Relaxed structures from a DFT study of an adatom of Se on free-standing monolayer 2H-MoTe2

They can include metastable forms and reference structures, such as a clean host or a free molecule. Learned potentials proposed many of the starting structures, and made any amorphous part.

A slab (Mo36SeTe72, charge +2), relaxed in r2SCAN+rVV10:
109
Lattice="21.2375 0 0 -10.6187 18.3922 0 0 0 20" pbc="T T F"
Te 7.076 2.042 7.143
Te 10.621 2.045 7.131
Te 14.155 2.041 7.132
Te 17.693 2.042 7.132
Te -0.009 2.068 7.09
Te 3.551 2.066 7.092
Te -1.773 5.113 7.131
Te 1.769 5.102 7.148
Te 5.314 5.12 7.124
Te 8.851 5.11 7.13
Te 12.383 5.106 7.126
Te 15.923 5.112 7.132
Te -3.541 8.173 7.132
Te -0.001 8.178 7.134
Te 3.54 8.175 7.137
Te 7.073 8.174 7.133
Te 10.614 8.172 7.131
Te 14.158 8.168 7.131
Te -5.307 11.234 7.13
Te -1.767 11.236 7.133
Te 1.766 11.237 7.137
Te 5.306 11.241 7.137
Te 8.844 11.231 7.13
Te 12.384 11.236 7.131
Te -7.063 14.285 7.088
Te -3.546 14.308 7.147
Te 0.001 14.305 7.136
Te 3.54 14.301 7.137
Te 7.079 14.305 7.145
Te 10.599 14.289 7.096
Te -5.284 17.37 7.091
Te -1.757 17.369 7.123
Te 1.766 17.366 7.133
Te 5.3 17.371 7.131
Te 8.825 17.362 7.097
Te -8.85 17.37 7.181
Mo 10.619 0.003 8.931
Mo 3.63 0.052 8.901
Mo 21.143 0.061 8.9
Mo 1.772 3.02 8.923
Mo -1.76 3.058 8.923
Mo 5.285 3.083 8.922
Mo 8.854 3.068 8.927
Mo 12.392 3.069 8.93
Mo 15.925 3.067 8.928
Mo -3.541 6.13 8.931
Mo -0.01 6.137 8.932
Mo 3.55 6.127 8.932
Mo 7.082 6.131 8.931
Mo 10.623 6.132 8.929
Mo 14.146 6.123 8.93
Mo -5.311 9.195 8.93
Mo -1.776 9.192 8.934
Mo 1.77 9.194 8.936
Mo 5.309 9.201 8.935
Mo 8.842 9.191 8.931
Mo 12.39 9.192 8.926
Mo -3.539 12.25 8.931
Mo -7.08 12.273 8.921
Mo -0.002 12.263 8.936
Mo 3.534 12.258 8.936
Mo 7.085 12.254 8.934
Mo 10.608 12.275 8.922
Mo 12.394 15.215 8.899
Mo -1.767 15.337 8.931
Mo 1.774 15.325 8.935
Mo 5.306 15.336 8.934
Mo 8.87 15.339 8.93
Mo -5.349 15.352 8.921
Mo -3.536 18.363 8.922
Mo 3.532 18.389 8.932
Mo 7.086 18.377 8.923
Te -8.859 17.365 10.515
Te -0.008 2.046 10.743
Te 3.551 2.045 10.741
Te 7.073 2.04 10.705
Te 10.619 2.046 10.728
Te 14.157 2.043 10.728
Te 17.697 2.04 10.718
Te -1.773 5.103 10.727
Te 1.769 5.09 10.712
Te 5.314 5.112 10.734
Te 8.852 5.108 10.728
Te 12.383 5.106 10.734
Te 15.923 5.109 10.727
Te -3.544 8.172 10.733
Te -0.002 8.174 10.735
Te 3.541 8.17 10.733
Te 7.076 8.172 10.733
Te 10.618 8.174 10.727
Te 14.156 8.17 10.727
Te -5.316 11.24 10.725
Te -1.771 11.238 10.734
Te 1.765 11.237 10.736
Te 5.309 11.241 10.735
Te 8.854 11.235 10.729
Te 12.385 11.241 10.716
Te -7.081 14.296 10.742
Te -3.557 14.314 10.709
Te -0.003 14.308 10.732
Te 3.541 14.304 10.735
Te 7.086 14.309 10.721
Te 10.621 14.297 10.742
Te -5.303 17.379 10.74
Te -1.766 17.372 10.734
Te 1.765 17.369 10.733
Te 5.308 17.377 10.73
Te 8.844 17.375 10.743
Se -8.927 17.331 12.912

A slab (Mo36SeTe72, charge +2, net moment 2 μB), relaxed in r2SCAN+rVV10:
109
Lattice="21.2375 0 0 -10.6187 18.3922 0 0 0 20" pbc="T T F"
Te 7.081 2.044 7.138
Te 10.625 2.045 7.132
Te 14.157 2.046 7.131
Te 17.7 2.045 7.137
Te -0.005 2.068 7.092
Te 3.55 2.068 7.093
Te -1.772 5.118 7.128
Te 1.772 5.104 7.148
Te 5.316 5.117 7.129
Te 8.854 5.113 7.132
Te 12.391 5.11 7.124
Te 15.928 5.113 7.132
Te -3.535 8.177 7.132
Te 0.003 8.178 7.135
Te 3.541 8.177 7.135
Te 7.079 8.176 7.131
Te 10.62 8.171 7.132
Te 14.162 8.172 7.132
Te -5.303 11.233 7.129
Te -1.765 11.24 7.136
Te 1.772 11.241 7.135
Te 5.31 11.24 7.135
Te 8.847 11.233 7.128
Te 12.391 11.24 7.138
Te -7.06 14.286 7.093
Te -3.542 14.308 7.149
Te 0.004 14.305 7.135
Te 3.54 14.305 7.134
Te 7.086 14.309 7.147
Te 10.605 14.287 7.091
Te -5.282 17.366 7.093
Te -1.759 17.372 7.13
Te 1.772 17.369 7.131
Te 5.303 17.372 7.128
Te 8.827 17.367 7.091
Te -8.846 17.371 7.189
Mo 10.625 0.001 8.932
Mo 14.157 0.001 8.931
Mo 3.643 0.058 8.902
Mo 21.14 0.058 8.901
Mo 1.772 3.025 8.926
Mo -1.748 3.071 8.923
Mo 5.292 3.071 8.924
Mo 8.855 3.068 8.928
Mo 12.391 3.076 8.93
Mo 15.927 3.069 8.927
Mo -3.539 6.135 8.931
Mo -0.009 6.133 8.932
Mo 3.553 6.133 8.932
Mo 7.083 6.135 8.931
Mo 10.629 6.127 8.93
Mo 14.153 6.127 8.93
Mo -5.305 9.194 8.931
Mo -1.769 9.196 8.934
Mo 1.772 9.199 8.935
Mo 5.313 9.196 8.934
Mo 8.849 9.194 8.931
Mo 12.391 9.192 8.928
Mo -7.062 12.276 8.924
Mo -3.542 12.252 8.933
Mo 0.004 12.262 8.935
Mo 3.54 12.262 8.934
Mo 7.086 12.252 8.931
Mo 10.607 12.277 8.923
Mo 12.391 15.211 8.902
Mo -5.342 15.349 8.927
Mo -1.76 15.336 8.933
Mo 1.772 15.33 8.934
Mo 5.305 15.337 8.931
Mo 8.887 15.349 8.925
Mo -3.543 18.374 8.924
Mo 7.087 18.374 8.922
Te -8.847 17.371 10.511
Te -0.006 2.047 10.745
Te 3.55 2.047 10.746
Te 7.078 2.043 10.714
Te 10.623 2.047 10.728
Te 14.159 2.047 10.728
Te 17.704 2.043 10.713
Te -1.772 5.109 10.73
Te 1.772 5.095 10.714
Te 5.316 5.109 10.731
Te 8.854 5.11 10.728
Te 12.391 5.11 10.736
Te 15.928 5.11 10.728
Te -3.538 8.175 10.733
Te 0.002 8.174 10.733
Te 3.543 8.175 10.733
Te 7.082 8.175 10.733
Te 10.622 8.173 10.728
Te 14.16 8.173 10.728
Te -5.31 11.237 10.731
Te -1.768 11.241 10.733
Te 1.773 11.241 10.736
Te 5.313 11.241 10.732
Te 8.854 11.237 10.73
Te 12.391 11.244 10.713
Te -7.079 14.297 10.745
Te -3.55 14.313 10.714
Te 0.002 14.307 10.734
Te 3.543 14.307 10.733
Te 7.094 14.314 10.712
Te 10.622 14.297 10.745
Te -5.3 17.377 10.746
Te -1.766 17.376 10.731
Te 1.773 17.372 10.733
Te 5.31 17.376 10.73
Te 8.844 17.377 10.744
Se -8.851 17.37 12.909

A slab (Mo36SeTe72, charge +1, net moment 1 μB), relaxed in r2SCAN+rVV10:
109
Lattice="21.2375 0 0 -10.6187 18.3922 0 0 0 20" pbc="T T F"
Te 7.077 2.043 7.134
Te 10.621 2.045 7.121
Te 14.157 2.042 7.123
Te 17.696 2.042 7.131
Te -0.008 2.067 7.087
Te 3.549 2.065 7.088
Te -1.773 5.115 7.121
Te 1.77 5.104 7.139
Te 5.314 5.119 7.116
Te 8.851 5.11 7.121
Te 12.386 5.108 7.124
Te 15.926 5.111 7.123
Te -3.54 8.174 7.128
Te 0 8.177 7.125
Te 3.54 8.175 7.126
Te 7.076 8.175 7.128
Te 10.617 8.174 7.123
Te 14.159 8.171 7.123
Te -5.305 11.234 7.121
Te -1.767 11.238 7.125
Te 1.768 11.239 7.131
Te 5.308 11.241 7.127
Te 8.844 11.232 7.121
Te 12.387 11.239 7.132
Te -7.063 14.286 7.087
Te -3.544 14.307 7.14
Te 0.001 14.304 7.126
Te 3.54 14.303 7.127
Te 7.081 14.306 7.139
Te 10.602 14.288 7.092
Te -5.285 17.368 7.087
Te -1.759 17.369 7.116
Te 1.768 17.367 7.128
Te 5.301 17.37 7.121
Te 8.826 17.363 7.092
Te -8.85 17.369 7.176
Mo 3.627 0.05 8.894
Mo 10.617 0.004 8.92
Mo 14.157 -0.001 8.922
Mo 21.148 0.056 8.895
Mo 1.771 3.027 8.914
Mo -1.754 3.069 8.914
Mo 5.289 3.081 8.913
Mo 8.855 3.069 8.917
Mo 12.39 3.064 8.92
Mo 15.923 3.07 8.919
Mo -0.01 6.136 8.922
Mo 3.551 6.132 8.921
Mo 7.082 6.128 8.92
Mo 10.618 6.133 8.92
Mo 14.155 6.129 8.921
Mo 17.697 6.128 8.922
Mo -1.769 9.196 8.924
Mo 1.771 9.192 8.925
Mo 5.307 9.2 8.924
Mo 8.848 9.195 8.922
Mo 12.39 9.189 8.919
Mo 15.925 9.197 8.922
Mo -3.54 12.249 8.922
Mo -7.067 12.272 8.915
Mo -0.003 12.264 8.925
Mo 3.539 12.261 8.925
Mo 7.085 12.252 8.924
Mo 10.602 12.273 8.916
Mo 12.392 15.221 8.895
Mo -5.343 15.347 8.914
Mo -1.763 15.336 8.921
Mo 1.772 15.323 8.924
Mo 5.304 15.336 8.924
Mo 8.873 15.34 8.919
Mo -3.536 18.367 8.913
Mo 7.081 18.373 8.915
Te -8.854 17.368 10.514
Te -0.007 2.048 10.731
Te 3.55 2.047 10.729
Te 7.074 2.041 10.696
Te 10.618 2.046 10.718
Te 14.158 2.044 10.718
Te 17.7 2.041 10.703
Te -1.772 5.107 10.719
Te 1.77 5.094 10.7
Te 5.313 5.111 10.721
Te 8.851 5.107 10.718
Te 12.386 5.107 10.717
Te 15.926 5.109 10.719
Te -3.542 8.173 10.717
Te 0 8.174 10.723
Te 3.54 8.171 10.721
Te 7.078 8.172 10.717
Te 10.619 8.174 10.718
Te 14.157 8.172 10.719
Te -5.311 11.238 10.72
Te -1.77 11.239 10.723
Te 1.768 11.238 10.72
Te 5.31 11.241 10.723
Te 8.851 11.235 10.722
Te 12.387 11.243 10.703
Te -7.079 14.296 10.731
Te -3.553 14.313 10.7
Te -0.002 14.307 10.722
Te 3.541 14.305 10.723
Te 7.088 14.31 10.707
Te 10.62 14.297 10.732
Te -5.301 17.377 10.729
Te -1.766 17.372 10.721
Te 1.767 17.371 10.717
Te 5.307 17.374 10.721
Te 8.843 17.376 10.731
Se -8.89 17.354 12.913

A slab (Mo36SeTe72), relaxed in r2SCAN+rVV10:
109
Lattice="21.2375 0 0 -10.6187 18.3922 0 0 0 20" pbc="T T F"
Te 7.079 2.043 7.128
Te 10.622 2.042 7.115
Te 14.158 2.042 7.115
Te 17.7 2.042 7.13
Te -0.006 2.066 7.085
Te 3.548 2.068 7.084
Te -1.771 5.119 7.112
Te 1.771 5.109 7.135
Te 5.313 5.119 7.113
Te 8.85 5.111 7.115
Te 12.39 5.109 7.123
Te 15.929 5.11 7.115
Te -3.536 8.176 7.128
Te 0.003 8.178 7.123
Te 3.539 8.177 7.123
Te 7.077 8.177 7.128
Te 10.618 8.174 7.116
Te 14.16 8.173 7.116
Te -5.303 11.233 7.113
Te -1.766 11.24 7.123
Te 1.771 11.24 7.135
Te 5.307 11.24 7.124
Te 8.843 11.233 7.115
Te 12.389 11.24 7.13
Te -7.064 14.288 7.086
Te -3.541 14.305 7.135
Te 0.001 14.302 7.123
Te 3.539 14.302 7.124
Te 7.081 14.305 7.139
Te 10.602 14.287 7.088
Te -5.286 17.366 7.083
Te -1.76 17.367 7.112
Te 1.77 17.367 7.128
Te 5.301 17.367 7.114
Te 8.825 17.365 7.087
Te -8.851 17.371 7.17
Mo 3.625 0.05 8.888
Mo 10.615 0.003 8.914
Mo 14.163 0.003 8.915
Mo 21.15 0.05 8.89
Mo 1.771 3.035 8.906
Mo -1.749 3.08 8.907
Mo 5.292 3.079 8.906
Mo 8.859 3.07 8.91
Mo 12.39 3.059 8.913
Mo 15.92 3.071 8.911
Mo -0.011 6.136 8.917
Mo 3.553 6.136 8.918
Mo 7.081 6.125 8.915
Mo 10.614 6.134 8.913
Mo 14.165 6.134 8.913
Mo 17.698 6.125 8.915
Mo -1.762 9.2 8.92
Mo 1.771 9.19 8.923
Mo 5.303 9.2 8.921
Mo 8.855 9.198 8.916
Mo 12.39 9.186 8.912
Mo 15.924 9.198 8.915
Mo -3.541 12.248 8.917
Mo 7.082 12.247 8.919
Mo -7.058 12.272 8.908
Mo -0.005 12.264 8.923
Mo 3.545 12.264 8.924
Mo 10.599 12.271 8.91
Mo 12.389 15.229 8.89
Mo -5.336 15.343 8.906
Mo -1.76 15.335 8.916
Mo 1.77 15.319 8.921
Mo 5.299 15.335 8.919
Mo 8.877 15.343 8.911
Mo -3.537 18.369 8.906
Mo 7.077 18.368 8.908
Te -8.849 17.372 10.512
Te 3.55 2.048 10.718
Te 7.077 2.042 10.688
Te 10.62 2.045 10.71
Te 14.159 2.045 10.711
Te 17.702 2.043 10.689
Te -0.008 2.05 10.72
Te -1.771 5.11 10.714
Te 1.771 5.098 10.695
Te 5.315 5.11 10.714
Te 8.851 5.107 10.71
Te 12.389 5.109 10.702
Te 15.928 5.108 10.711
Te -3.54 8.174 10.706
Te 0.001 8.172 10.718
Te 3.54 8.172 10.719
Te 7.081 8.173 10.707
Te 10.621 8.173 10.711
Te 14.158 8.173 10.711
Te -5.31 11.237 10.714
Te -1.772 11.241 10.718
Te 1.77 11.239 10.713
Te 5.311 11.24 10.72
Te 8.851 11.235 10.716
Te 12.39 11.243 10.691
Te -7.078 14.296 10.72
Te -3.551 14.311 10.694
Te -0.003 14.306 10.718
Te 3.54 14.306 10.719
Te 7.089 14.31 10.697
Te 10.62 14.294 10.723
Te -5.302 17.377 10.718
Te -1.768 17.372 10.713
Te 1.769 17.372 10.706
Te 5.307 17.373 10.716
Te 8.841 17.376 10.722
Se -8.843 17.37 12.917

A slab (Mo36SeTe72), relaxed in r2SCAN+rVV10:
109
Lattice="21.2375 0 0 -10.6187 18.3922 0 0 0 20" pbc="T T F"
Te 7.077 2.043 7.128
Te 10.62 2.044 7.114
Te 14.157 2.044 7.113
Te 17.699 2.043 7.128
Te -0.008 2.066 7.085
Te 3.546 2.065 7.084
Te -1.773 5.118 7.111
Te 1.77 5.105 7.133
Te 5.311 5.118 7.111
Te 8.849 5.11 7.114
Te 12.388 5.109 7.122
Te 15.927 5.11 7.114
Te -3.538 8.176 7.125
Te 0.001 8.176 7.119
Te 3.538 8.176 7.118
Te 7.077 8.175 7.125
Te 10.618 8.173 7.114
Te 14.159 8.173 7.114
Te -5.303 11.233 7.111
Te -1.768 11.24 7.118
Te 1.769 11.24 7.128
Te 5.307 11.24 7.118
Te 8.842 11.233 7.111
Te 12.388 11.241 7.129
Te -7.064 14.287 7.084
Te -3.543 14.307 7.133
Te 0.001 14.303 7.118
Te 3.538 14.303 7.118
Te 7.082 14.307 7.133
Te 10.603 14.287 7.084
Te -5.287 17.367 7.084
Te -1.761 17.368 7.111
Te 1.769 17.369 7.125
Te 5.3 17.368 7.111
Te 8.826 17.366 7.084
Te -8.849 17.371 7.17
Mo 3.624 0.05 8.889
Mo 10.614 0.004 8.913
Mo 14.162 0.004 8.913
Mo 21.152 0.049 8.89
Mo 1.77 3.032 8.907
Mo -1.752 3.079 8.906
Mo 5.29 3.079 8.906
Mo 8.857 3.071 8.91
Mo 12.388 3.06 8.911
Mo 15.919 3.07 8.91
Mo -0.012 6.134 8.914
Mo 3.551 6.135 8.914
Mo 7.08 6.125 8.912
Mo 10.613 6.133 8.911
Mo 14.163 6.134 8.912
Mo 17.697 6.125 8.913
Mo -1.764 9.2 8.916
Mo 1.77 9.19 8.917
Mo 5.303 9.2 8.916
Mo 8.854 9.198 8.912
Mo 12.389 9.186 8.91
Mo 15.922 9.198 8.913
Mo -3.542 12.249 8.914
Mo 7.081 12.249 8.914
Mo -7.058 12.271 8.907
Mo -0.006 12.264 8.917
Mo 3.545 12.265 8.917
Mo 10.597 12.271 8.907
Mo 12.388 15.227 8.889
Mo -5.339 15.343 8.906
Mo -1.76 15.336 8.914
Mo 1.77 15.32 8.916
Mo 5.299 15.335 8.914
Mo 8.877 15.344 8.906
Mo -3.538 18.369 8.906
Mo 7.077 18.369 8.906
Te -8.85 17.37 10.512
Te -0.009 2.049 10.719
Te 3.547 2.048 10.719
Te 7.075 2.042 10.688
Te 10.618 2.045 10.709
Te 14.158 2.045 10.71
Te 17.701 2.042 10.688
Te -1.773 5.11 10.712
Te 1.77 5.096 10.691
Te 5.312 5.11 10.712
Te 8.849 5.108 10.709
Te 12.388 5.109 10.701
Te 15.927 5.108 10.709
Te -3.541 8.174 10.703
Te 0 8.173 10.713
Te 3.539 8.173 10.714
Te 7.08 8.174 10.703
Te 10.62 8.174 10.709
Te 14.157 8.174 10.71
Te -5.309 11.237 10.712
Te -1.771 11.241 10.714
Te 1.77 11.24 10.707
Te 5.31 11.241 10.713
Te 8.848 11.236 10.712
Te 12.388 11.244 10.688
Te -7.079 14.295 10.72
Te -3.551 14.312 10.691
Te -0.002 14.306 10.713
Te 3.541 14.306 10.714
Te 7.09 14.312 10.691
Te 10.618 14.295 10.719
Te -5.302 17.376 10.719
Te -1.768 17.372 10.712
Te 1.769 17.372 10.703
Te 5.306 17.372 10.712
Te 8.841 17.375 10.719
Se -8.851 17.372 12.916

A slab (Mo36SeTe72), relaxed in HSE06:
109
Lattice="21.0747 0 0 -10.5374 18.2512 0 0 0 20" pbc="T T F"
Te -0.007 2.046 7.086
Te 3.521 2.047 7.086
Te 7.023 2.026 7.128
Te 10.539 2.028 7.108
Te 14.05 2.028 7.108
Te 17.566 2.026 7.127
Te -1.758 5.078 7.106
Te 1.757 5.064 7.132
Te 5.271 5.078 7.106
Te 8.782 5.071 7.108
Te 12.294 5.07 7.118
Te 15.806 5.071 7.108
Te -3.511 8.113 7.121
Te 0.002 8.113 7.112
Te 3.512 8.113 7.112
Te 7.024 8.113 7.121
Te 10.538 8.111 7.108
Te 14.051 8.111 7.108
Te -5.262 11.148 7.107
Te 8.776 11.148 7.106
Te -1.754 11.154 7.112
Te 1.757 11.154 7.123
Te 5.268 11.154 7.112
Te 12.294 11.157 7.128
Te -7.012 14.18 7.086
Te -3.517 14.199 7.132
Te 0.001 14.194 7.112
Te 3.513 14.194 7.112
Te 7.031 14.199 7.132
Te 10.526 14.18 7.086
Te -5.248 17.235 7.086
Te -1.748 17.235 7.106
Te 1.757 17.236 7.121
Te 5.261 17.235 7.106
Te 8.762 17.235 7.086
Te -8.781 17.238 7.175
Mo 3.596 0.048 8.889
Mo 10.532 0.005 8.9
Mo 14.056 0.005 8.9
Mo 20.992 0.048 8.889
Mo 1.757 3.007 8.899
Mo 8.791 3.048 8.898
Mo 12.294 3.035 8.899
Mo 15.797 3.048 8.898
Mo -1.735 3.058 8.897
Mo 5.249 3.058 8.898
Mo -0.013 6.089 8.902
Mo 3.527 6.089 8.902
Mo 7.027 6.077 8.9
Mo 10.532 6.088 8.899
Mo 14.057 6.088 8.899
Mo 17.562 6.077 8.9
Mo -1.748 9.13 8.903
Mo 1.757 9.118 8.904
Mo 5.262 9.13 8.903
Mo 8.789 9.129 8.9
Mo 12.294 9.115 8.898
Mo 15.8 9.129 8.9
Mo -7 12.178 8.898
Mo -3.514 12.153 8.902
Mo -0.006 12.171 8.904
Mo 3.52 12.171 8.903
Mo 7.028 12.153 8.902
Mo 10.514 12.178 8.898
Mo 12.294 15.114 8.889
Mo -5.299 15.227 8.9
Mo -1.744 15.219 8.902
Mo 1.757 15.201 8.903
Mo 5.258 15.219 8.902
Mo 8.812 15.227 8.899
Mo -3.508 18.226 8.898
Mo 7.022 18.226 8.897
Te -8.781 17.238 10.511
Te -0.01 2.036 10.707
Te 3.523 2.036 10.707
Te 7.023 2.026 10.67
Te 10.538 2.029 10.69
Te 14.05 2.029 10.69
Te 17.565 2.026 10.669
Te -1.759 5.074 10.695
Te 1.757 5.059 10.672
Te 5.272 5.074 10.695
Te 8.783 5.07 10.69
Te 12.294 5.07 10.68
Te 15.805 5.069 10.69
Te -3.512 8.111 10.682
Te 0.001 8.111 10.694
Te 3.513 8.111 10.694
Te 7.026 8.112 10.682
Te 10.539 8.111 10.69
Te 14.049 8.111 10.69
Te -5.266 11.149 10.695
Te 8.78 11.149 10.695
Te -1.756 11.154 10.694
Te 1.757 11.154 10.684
Te 5.27 11.154 10.694
Te 12.294 11.157 10.669
Te -7.022 14.183 10.707
Te -3.521 14.201 10.672
Te 0 14.196 10.694
Te 3.513 14.196 10.694
Te 7.035 14.201 10.672
Te 10.536 14.183 10.707
Te -5.256 17.242 10.707
Te -1.751 17.238 10.695
Te 1.757 17.238 10.682
Te 5.264 17.238 10.695
Te 8.769 17.242 10.707
Se -8.78 17.237 12.914

A slab (Mo36SeTe72, charge -1, net moment 1 μB), relaxed in r2SCAN+rVV10:
109
Lattice="21.2375 0 0 -10.6187 18.3922 0 0 0 20" pbc="T T F"
Te 3.546 2.07 7.145
Te -5.304 11.238 7.148
Te 8.841 11.238 7.146
Te -7.064 14.305 7.122
Te 10.6 14.305 7.123
Te 8.778 17.347 7.089
Te -5.246 17.353 7.096
Te -1.742 17.358 7.145
Te 5.279 17.357 7.146
Te 7.084 2.028 7.176
Te 10.622 2.04 7.155
Te 14.156 2.04 7.154
Te 17.696 2.026 7.176
Te 0.003 2.063 7.155
Te -1.769 5.111 7.158
Te 1.771 5.13 7.156
Te 5.309 5.113 7.16
Te 8.848 5.108 7.154
Te 12.389 5.11 7.163
Te 15.931 5.107 7.155
Te -3.539 8.175 7.165
Te -0.001 8.178 7.16
Te 3.539 8.18 7.158
Te 7.078 8.176 7.165
Te 10.619 8.177 7.152
Te 14.159 8.177 7.152
Te -1.768 11.238 7.153
Te 1.768 11.238 7.165
Te 5.304 11.238 7.152
Te 12.388 11.256 7.173
Te -3.54 14.305 7.182
Te 0.003 14.295 7.153
Te 3.533 14.295 7.152
Te 7.075 14.302 7.18
Te 1.769 17.359 7.161
Te -8.851 17.423 7.271
Mo 3.746 0.037 8.942
Mo 21.019 0.018 8.942
Mo 8.863 3.068 8.949
Mo 12.39 3.059 8.949
Mo 15.916 3.065 8.949
Mo 10.612 6.136 8.949
Mo 14.166 6.137 8.949
Mo 8.856 9.204 8.949
Mo 12.389 9.191 8.946
Mo 15.92 9.204 8.95
Mo -7.049 12.287 8.943
Mo 10.586 12.285 8.943
Mo 12.387 15.223 8.927
Mo -5.335 15.357 8.947
Mo 8.868 15.355 8.947
Mo -3.511 18.339 8.947
Mo 7.051 18.336 8.947
Mo -1.765 3.076 8.95
Mo 1.783 3.105 8.953
Mo 5.306 3.075 8.951
Mo 0 6.14 8.954
Mo 3.538 6.145 8.954
Mo 7.084 6.128 8.952
Mo 17.696 6.127 8.952
Mo -1.766 9.205 8.953
Mo 1.77 9.195 8.954
Mo 5.303 9.205 8.953
Mo -3.538 12.239 8.951
Mo 7.075 12.238 8.95
Mo -0.007 12.261 8.954
Mo 3.543 12.262 8.953
Mo -1.744 15.331 8.952
Mo 1.769 15.309 8.953
Mo 5.281 15.329 8.951
Mo 0.004 18.387 8.951
Mo 3.533 18.388 8.951
Te -8.851 17.423 10.491
Te 7.085 2.026 10.723
Te 10.622 2.041 10.745
Te 14.157 2.041 10.746
Te 17.696 2.024 10.723
Te 0 2.054 10.746
Te -1.77 5.107 10.748
Te 5.311 5.111 10.746
Te 8.85 5.107 10.746
Te 12.389 5.111 10.735
Te 15.929 5.106 10.745
Te -3.542 8.175 10.738
Te -0.002 8.178 10.749
Te 7.081 8.177 10.738
Te 10.621 8.179 10.744
Te 14.156 8.179 10.745
Te -5.311 11.242 10.75
Te 1.768 11.239 10.743
Te 8.848 11.241 10.75
Te 12.388 11.258 10.716
Te -3.546 14.307 10.721
Te 7.081 14.305 10.721
Te 1.769 17.361 10.742
Te 3.548 2.06 10.756
Te 1.771 5.126 10.755
Te 3.541 8.18 10.751
Te -1.77 11.239 10.753
Te 5.307 11.239 10.752
Te -7.082 14.314 10.759
Te 0.002 14.297 10.753
Te 3.535 14.297 10.753
Te 10.618 14.313 10.758
Te -5.253 17.359 10.797
Te -1.745 17.361 10.756
Te 5.283 17.36 10.755
Te 8.785 17.352 10.803
Se -8.846 17.338 12.911

A slab (Mo36SeTe72, charge -1, net moment 1 μB), relaxed in r2SCAN+rVV10:
109
Lattice="21.2375 0 0 -10.6187 18.3922 0 0 0 20" pbc="T T F"
Te 3.564 2.041 7.084
Te 7.09 2.043 7.109
Te 10.621 2.044 7.12
Te 14.155 2.044 7.112
Te 17.681 2.042 7.089
Te -1.775 5.136 7.085
Te 1.78 5.131 7.084
Te 5.31 5.109 7.125
Te 8.852 5.111 7.11
Te 12.391 5.111 7.11
Te 15.935 5.113 7.125
Te -3.539 8.187 7.108
Te 0.004 8.172 7.131
Te 3.544 8.184 7.109
Te 7.082 8.177 7.11
Te 10.622 8.176 7.118
Te 14.162 8.178 7.111
Te -5.303 11.244 7.118
Te -1.765 11.244 7.115
Te 1.772 11.243 7.114
Te 5.311 11.242 7.121
Te 8.851 11.241 7.111
Te 12.393 11.241 7.112
Te -7.068 14.3 7.109
Te -3.534 14.307 7.115
Te 0.003 14.307 7.123
Te 3.54 14.307 7.115
Te 7.078 14.302 7.113
Te 10.625 14.309 7.126
Te -8.828 17.353 7.085
Te -5.309 17.375 7.132
Te -1.766 17.371 7.114
Te 1.771 17.37 7.115
Te 5.315 17.374 7.129
Te 8.839 17.357 7.089
Te 0.002 2.045 7.185
Mo 3.516 0.019 8.904
Mo 7.093 0.008 8.908
Mo 14.152 0.004 8.908
Mo 17.723 0.015 8.905
Mo 5.314 3.045 8.902
Mo 1.866 3.121 8.891
Mo 8.848 3.072 8.906
Mo 12.393 3.072 8.906
Mo 15.93 3.051 8.903
Mo 19.38 3.13 8.893
Mo 0.004 6.101 8.904
Mo 3.524 6.145 8.902
Mo 7.089 6.137 8.904
Mo 10.622 6.127 8.905
Mo 14.153 6.137 8.904
Mo -3.519 6.151 8.903
Mo -5.307 9.198 8.906
Mo -1.777 9.204 8.908
Mo 1.784 9.204 8.908
Mo 5.314 9.192 8.906
Mo 8.847 9.2 8.905
Mo 12.395 9.2 8.905
Mo -7.077 12.263 8.907
Mo -3.531 12.266 8.909
Mo 0.004 12.258 8.91
Mo 3.535 12.265 8.909
Mo 7.087 12.263 8.907
Mo 10.622 12.254 8.905
Mo -8.821 15.335 8.904
Mo -5.306 15.317 8.909
Mo -1.771 15.332 8.91
Mo 1.776 15.33 8.91
Mo 5.31 15.32 8.909
Mo 8.838 15.337 8.904
Mo 10.631 18.285 8.894
Mo 0.001 18.387 8.909
Te 0.002 2.045 10.503
Te 3.555 2.049 10.717
Te 7.086 2.046 10.703
Te 10.621 2.046 10.694
Te 14.158 2.047 10.701
Te 17.689 2.049 10.714
Te -1.777 5.125 10.718
Te 1.782 5.119 10.717
Te 5.309 5.109 10.681
Te 8.852 5.112 10.7
Te 12.392 5.112 10.7
Te 15.935 5.113 10.682
Te -3.54 8.183 10.704
Te 0.004 8.166 10.684
Te 3.545 8.179 10.703
Te 7.083 8.175 10.7
Te 10.622 8.176 10.693
Te 14.161 8.177 10.699
Te -5.305 11.242 10.697
Te -1.766 11.242 10.705
Te 1.772 11.241 10.705
Te 5.313 11.241 10.695
Te 8.853 11.241 10.701
Te 12.392 11.241 10.699
Te -7.072 14.301 10.705
Te -3.536 14.307 10.705
Te 0.003 14.307 10.698
Te 3.542 14.307 10.704
Te 7.081 14.304 10.701
Te 10.625 14.309 10.683
Te -8.838 17.357 10.718
Te -5.314 17.378 10.684
Te -1.767 17.373 10.705
Te 1.772 17.372 10.704
Te 5.32 17.377 10.687
Te 8.849 17.361 10.715
Se 0.017 2.052 12.916
